Relaxed surfaces of U2GaAl3 (R-3m)

Miller indices refer to the conventional cell with roughly a = 5.5 Å, c = 13.4 Å. A slab's termination, or an adsorbate's site, needn't be the most stable one. Unless it was free, the lattice is the bulk crystal's, which may come from another functional.

A (0001) slab (18 Al, 6 Ga and 12 U atoms, net moment 0.1 μB), relaxed in r2SCAN:
36
Lattice="5.5626 0 0 0 9.6662 0 0 0 28.2587" pbc="T T F"
Ga 0 3.324 7.617
U 2.781 4.803 8.136
U 0 0.24 8.234
Al 1.426 7.376 9.705
Al 4.137 7.376 9.705
Al 2.781 0.088 9.793
Al 1.378 2.544 9.805
Al 4.185 2.544 9.805
Al 0 4.947 9.751
U 0 0.061 11.263
U 2.781 4.92 11.272
Ga 0 6.599 11.901
Ga 2.781 1.728 11.955
U 0 3.378 12.709
U 2.781 8.231 12.689
Al 1.389 0.948 14.145
Al 4.174 0.948 14.145
Al 2.781 3.37 14.129
Al 1.389 5.792 14.114
Al 4.174 5.792 14.114
Al 0 8.203 14.129
U 0 3.362 15.549
U 2.781 8.175 15.57
Ga 2.781 5.012 16.304
Ga 0 0.141 16.358
U 2.781 1.82 16.986
U 0 6.679 16.996
Al 0 1.794 18.508
Al 1.378 4.196 18.454
Al 4.185 4.196 18.454
Al 2.781 6.652 18.466
Al 1.426 9.031 18.554
Al 4.137 9.031 18.554
U 0 6.5 20.025
U 2.781 1.937 20.123
Ga 0 3.416 20.642

A (01-15) slab (36 Al, 12 Ga and 24 U atoms, net moment 0.3 μB), relaxed in r2SCAN:
72
Lattice="5.5626 0 0 0 18.3475 0 0 0 28.9479" pbc="T T F"
Al 2.781 7.78 7.89
U 2.781 2.758 8.437
U 0 11.865 8.412
Ga 0 1.002 8.646
Ga 2.781 10.251 8.632
Al 1.406 5.702 8.729
Al 4.156 5.702 8.729
Al 1.376 14.795 8.697
Al 4.187 14.795 8.697
U 0 8.499 9.058
U 2.781 17.75 9.052
Al 0 3.566 9.791
Al 2.781 12.727 9.835
U 0 16.926 10.706
Al 1.387 1.476 10.981
Al 4.176 1.476 10.981
Ga 0 6.047 11.019
U 2.781 7.901 11.018
Al 1.385 10.694 11.005
Al 4.177 10.694 11.005
Ga 2.781 15.214 10.999
U 2.781 4.31 11.248
U 0 13.526 11.235
Al 0 8.552 12.198
Al 2.781 17.729 12.188
U 0 3.57 13.085
U 2.781 12.814 13.247
Ga 2.781 1.853 13.302
Ga 0 11.014 13.331
Al 1.389 15.648 13.316
Al 4.174 15.648 13.316
Al 1.378 6.403 13.354
Al 4.184 6.403 13.354
U 2.781 9.221 13.454
U 0 0.111 13.554
Al 2.781 4.321 14.474
Al 0 13.495 14.474
U 0 8.531 15.394
U 2.781 17.768 15.494
Al 1.378 2.239 15.594
Al 4.184 2.239 15.594
Ga 2.781 6.789 15.646
Al 1.389 11.341 15.632
Al 4.174 11.341 15.632
Ga 0 15.975 15.616
U 2.781 14.175 15.701
U 0 5.072 15.862
Al 0 0.09 16.75
Al 2.781 9.26 16.76
U 2.781 4.332 17.7
U 0 13.463 17.713
U 2.781 0.741 17.93
Ga 0 2.595 17.929
Ga 2.781 11.775 17.949
Al 1.385 16.295 17.943
Al 4.177 16.295 17.943
Al 1.387 7.165 17.967
Al 4.176 7.165 17.967
U 0 10.063 18.242
Al 2.781 14.262 19.113
Al 0 5.076 19.157
U 0 0.143 19.89
U 2.781 9.239 19.896
Al 1.406 2.939 20.218
Al 4.156 2.939 20.218
Ga 0 7.639 20.302
Al 1.376 12.194 20.25
Al 4.187 12.194 20.25
Ga 2.781 16.738 20.316
U 2.781 5.884 20.511
U 0 15.124 20.536
Al 2.781 0.861 21.057

A (10-17) slab (48 Al, 16 Ga and 32 U atoms, net moment 2.1 μB), relaxed in r2SCAN:
96
Lattice="5.5626 0 0 0 24.0132 0 0 0 29.2014" pbc="T T F"
Al 2.781 23.704 7.692
U 2.781 4.678 7.995
U 0 16.653 7.983
Ga 2.781 7.846 8.502
Al 1.424 13.81 8.512
Al 4.138 13.81 8.512
Ga 0 19.835 8.475
Al 1.358 1.799 8.552
Al 4.204 1.799 8.552
U 0 22.95 8.963
U 2.781 10.957 9.141
Al 0 3.966 9.391
Al 2.781 15.98 9.367
U 0 9.04 9.498
U 2.781 21.103 9.474
Ga 0 12.178 10.066
Al 1.386 18.256 10.221
Al 4.177 18.256 10.221
Ga 2.781 0.281 10.269
Al 1.397 6.248 10.266
Al 4.165 6.248 10.266
U 2.781 3.449 10.812
U 0 15.443 10.773
Al 2.781 8.424 11.139
Al 0 20.446 11.105
U 2.781 13.438 11.521
U 0 1.431 11.629
Al 1.407 22.652 11.94
Al 4.155 22.652 11.94
Ga 0 4.671 12.004
Al 1.37 10.64 11.963
Al 4.193 10.64 11.963
Ga 2.781 16.684 11.953
U 2.781 19.829 12.533
U 0 7.821 12.581
Al 0 12.889 12.826
Al 2.781 0.886 12.881
U 0 17.926 13.236
U 2.781 5.925 13.281
Ga 2.781 9.166 13.746
Al 1.39 15.141 13.698
Al 4.173 15.141 13.698
Ga 0 21.167 13.701
Al 1.396 3.147 13.753
Al 4.166 3.147 13.753
U 0 0.351 14.155
U 2.781 12.345 14.186
Al 0 5.393 14.632
Al 2.781 17.396 14.57
U 0 10.444 15.015
U 2.781 22.438 15.047
Al 1.385 19.642 15.449
Al 4.177 19.642 15.449
Ga 2.781 1.623 15.501
Al 1.392 7.648 15.504
Al 4.171 7.648 15.504
Ga 0 13.624 15.455
U 0 16.864 15.921
U 2.781 4.864 15.966
Al 0 21.903 16.32
Al 2.781 9.9 16.375
U 2.781 14.968 16.62
U 0 2.96 16.668
Ga 0 6.105 17.248
Al 1.412 12.149 17.238
Al 4.151 12.149 17.238
Ga 2.781 18.118 17.197
Al 1.374 0.137 17.262
Al 4.189 0.137 17.262
U 2.781 21.359 17.573
U 0 9.352 17.68
Al 2.781 2.343 18.097
Al 0 14.365 18.062
U 2.781 7.347 18.429
U 0 19.34 18.39
Al 1.384 16.541 18.936
Al 4.179 16.541 18.936
Ga 0 22.508 18.932
Al 1.396 4.533 18.981
Al 4.167 4.533 18.981
Ga 2.781 10.611 19.136
U 0 1.687 19.728
U 2.781 13.749 19.704
Al 0 6.809 19.835
Al 2.781 18.824 19.81
U 0 11.832 20.061
U 2.781 23.852 20.238
Al 1.423 20.991 20.649
Al 4.14 20.991 20.649
Ga 2.781 2.955 20.726
Al 1.357 8.979 20.69
Al 4.206 8.979 20.69
Ga 0 14.943 20.699
U 2.781 6.136 21.218
U 0 18.111 21.207
Al 0 23.098 21.51
